Relaxed surfaces of SrPa2O6 (Immm)

Miller indices refer to the conventional cell with roughly a = 3.9 Å, b = 11.8 Å, c = 5.5 Å. A slab's termination, or an adsorbate's site, needn't be the most stable one. Unless it was free, the lattice is the bulk crystal's, which may come from another functional.

A (031) slab (24 O, 8 Pa and 4 Sr atoms), relaxed in r2SCAN:
36
Lattice="3.8955 0 0 1.9477 10.056 0 0 0 26.5939" pbc="T T F"
O 1.948 2.959 7.743
O 3.895 7.222 7.787
O 3.895 0.045 7.867
Sr 3.895 4.552 8.43
Pa 1.948 7.977 8.634
Pa 1.948 1.209 8.685
O 1.948 5.883 9.326
O 3.895 9.215 9.374
O 3.895 2.175 9.524
O 1.948 7.867 10.837
O 1.948 1.492 11.014
O 3.895 4.663 10.951
Pa 1.948 5.819 11.649
Pa 3.895 2.471 11.756
Sr 3.895 9.137 11.797
O 1.948 3.709 12.339
O 3.895 6.726 12.522
O 3.895 0.342 12.665
O 3.895 2.459 13.929
O 1.948 6.131 14.072
O 3.895 9.148 14.254
Pa 3.895 0.33 14.838
Sr 1.948 3.72 14.797
Pa 3.895 7.038 14.945
O 1.948 1.309 15.58
O 1.948 8.194 15.643
O 3.895 4.99 15.757
O 3.895 0.626 17.07
O 1.948 3.642 17.22
O 3.895 6.974 17.268
Pa 1.948 1.592 17.909
Pa 3.895 4.88 17.96
Sr 1.948 8.305 18.163
O 3.895 2.756 18.727
O 1.948 5.634 18.806
O 3.895 9.898 18.85

A (010) slab (36 O, 12 Pa and 6 Sr atoms), relaxed in r2SCAN:
54
Lattice="3.8955 0 0 0 11.0854 0 0 0 32.4706" pbc="T T F"
Sr 0 11.068 7.839
O 1.948 1.66 7.938
O 1.948 9.39 7.964
O 0 3.999 9.629
Pa 1.948 2.687 9.669
O 0 7.063 9.655
Pa 1.948 8.379 9.703
O 0 1.391 9.846
O 0 9.676 9.866
O 1.948 4.239 11.318
Pa 0 5.529 11.411
O 1.948 6.834 11.358
O 1.948 1.287 11.457
O 1.948 9.779 11.485
Pa 0 11.082 11.629
O 0 4.326 13.288
Sr 1.948 2.786 13.399
O 0 6.761 13.355
O 0 1.225 13.456
Sr 1.948 8.294 13.451
O 0 9.846 13.495
Pa 0 5.554 15.202
O 1.948 4.261 15.348
Pa 0 11.073 15.318
O 1.948 1.295 15.422
O 1.948 6.825 15.421
O 1.948 9.781 15.49
O 0 1.476 17.048
O 0 4.076 16.981
O 0 7.032 17.05
O 0 9.595 17.123
Pa 1.948 2.784 17.153
Pa 1.948 8.302 17.268
O 1.948 1.546 19.015
O 1.948 4.011 18.976
Sr 0 5.563 19.019
O 1.948 7.096 19.116
Sr 0 11.071 19.071
O 1.948 9.531 19.182
Pa 1.948 2.775 20.841
O 0 1.485 21.014
O 0 4.078 20.985
O 0 7.023 21.113
Pa 1.948 8.328 21.06
O 0 9.618 21.152
O 1.948 1.38 22.625
O 1.948 4.181 22.605
Pa 0 0.084 22.802
Pa 0 5.478 22.768
O 1.948 6.794 22.815
O 1.948 9.858 22.841
O 0 1.111 24.533
O 0 4.466 24.507
Sr 1.948 2.788 24.632

A (051) slab (60 O, 20 Pa and 10 Sr atoms), relaxed in r2SCAN:
90
Lattice="7.791 0 0 1.9477 14.967 0 0 0 26.4886" pbc="T T F"
O 0.729 1.687 7.365
O 3.855 1.918 7.812
Pa 1.905 2.874 8.374
Pa 5.633 3.06 8.451
O 7.606 3.934 8.548
O 4.04 4.341 8.483
O 3.93 13.133 8.495
O 7.803 13.152 8.499
Sr 1.997 14.713 8.853
Sr 5.861 14.714 8.941
O 1.947 10.376 9.216
O 5.86 10.371 9.22
O 5.947 1.258 9.526
O 1.917 1.168 9.738
O 7.765 7.576 9.714
O 3.867 7.59 9.752
Pa 3.909 11.672 9.823
Pa 7.808 11.676 9.817
O 1.975 3.578 10.435
Pa 1.938 8.48 10.393
Pa 5.85 8.477 10.391
O 5.86 12.748 10.481
O 1.962 12.761 10.457
O 5.693 3.557 10.555
Sr 7.757 5.133 10.82
Sr 3.853 5.219 10.837
O 3.904 9.841 10.873
O 7.806 9.824 10.875
O 3.951 0.51 11.431
O 7.749 0.486 11.497
O 1.897 6.584 11.523
O 5.846 6.58 11.526
Pa 1.933 1.798 11.862
Pa 5.838 1.769 11.87
O 3.905 12.492 12.069
O 7.808 12.487 12.064
O 7.753 2.948 12.332
O 3.863 2.914 12.45
O 1.966 8.834 12.56
O 5.852 8.837 12.554
Pa 1.946 13.542 12.65
Pa 5.852 13.551 12.656
O 3.917 14.876 13.05
O 7.763 14.863 13.095
Sr 3.908 10.257 13.213
Sr 7.801 10.254 13.212
O 3.874 5.655 13.333
O 7.805 5.629 13.37
Pa 1.952 6.964 13.77
Pa 5.845 6.966 13.772
O 1.961 11.671 13.867
O 5.857 11.68 13.867
O 1.867 2.626 14.007
O 5.855 2.591 14.06
O 3.915 8.021 14.362
O 7.798 8.022 14.352
Pa 3.889 3.772 14.558
Pa 7.778 3.751 14.562
O 5.803 5.051 14.929
O 1.914 13.933 14.885
O 5.831 13.926 14.912
O 2 5.039 14.989
O 7.797 10.69 15.55
Sr 1.906 0.338 15.575
Sr 5.812 0.402 15.612
O 3.912 10.668 15.553
O 3.764 1.99 15.855
O 1.959 7.763 15.942
O 7.807 1.962 16.012
O 5.863 7.75 15.967
Pa 1.942 12.032 16.031
Pa 5.847 12.035 16.034
Pa 3.912 8.834 16.605
Pa 7.804 8.842 16.604
O 7.762 4.377 16.69
O 3.859 12.92 16.677
O 7.774 12.939 16.704
O 3.995 4.288 16.894
O 1.95 10.136 17.203
O 5.856 10.14 17.209
Sr 1.964 5.795 17.483
Sr 5.892 5.799 17.57
O 2.108 1.198 17.933
O 5.65 1.604 17.886
O 3.907 7.358 17.923
O 7.825 7.38 17.932
Pa 3.687 2.484 17.976
Pa 7.743 2.672 18.053
O 1.909 3.622 18.615
O 6.56 3.857 19.056
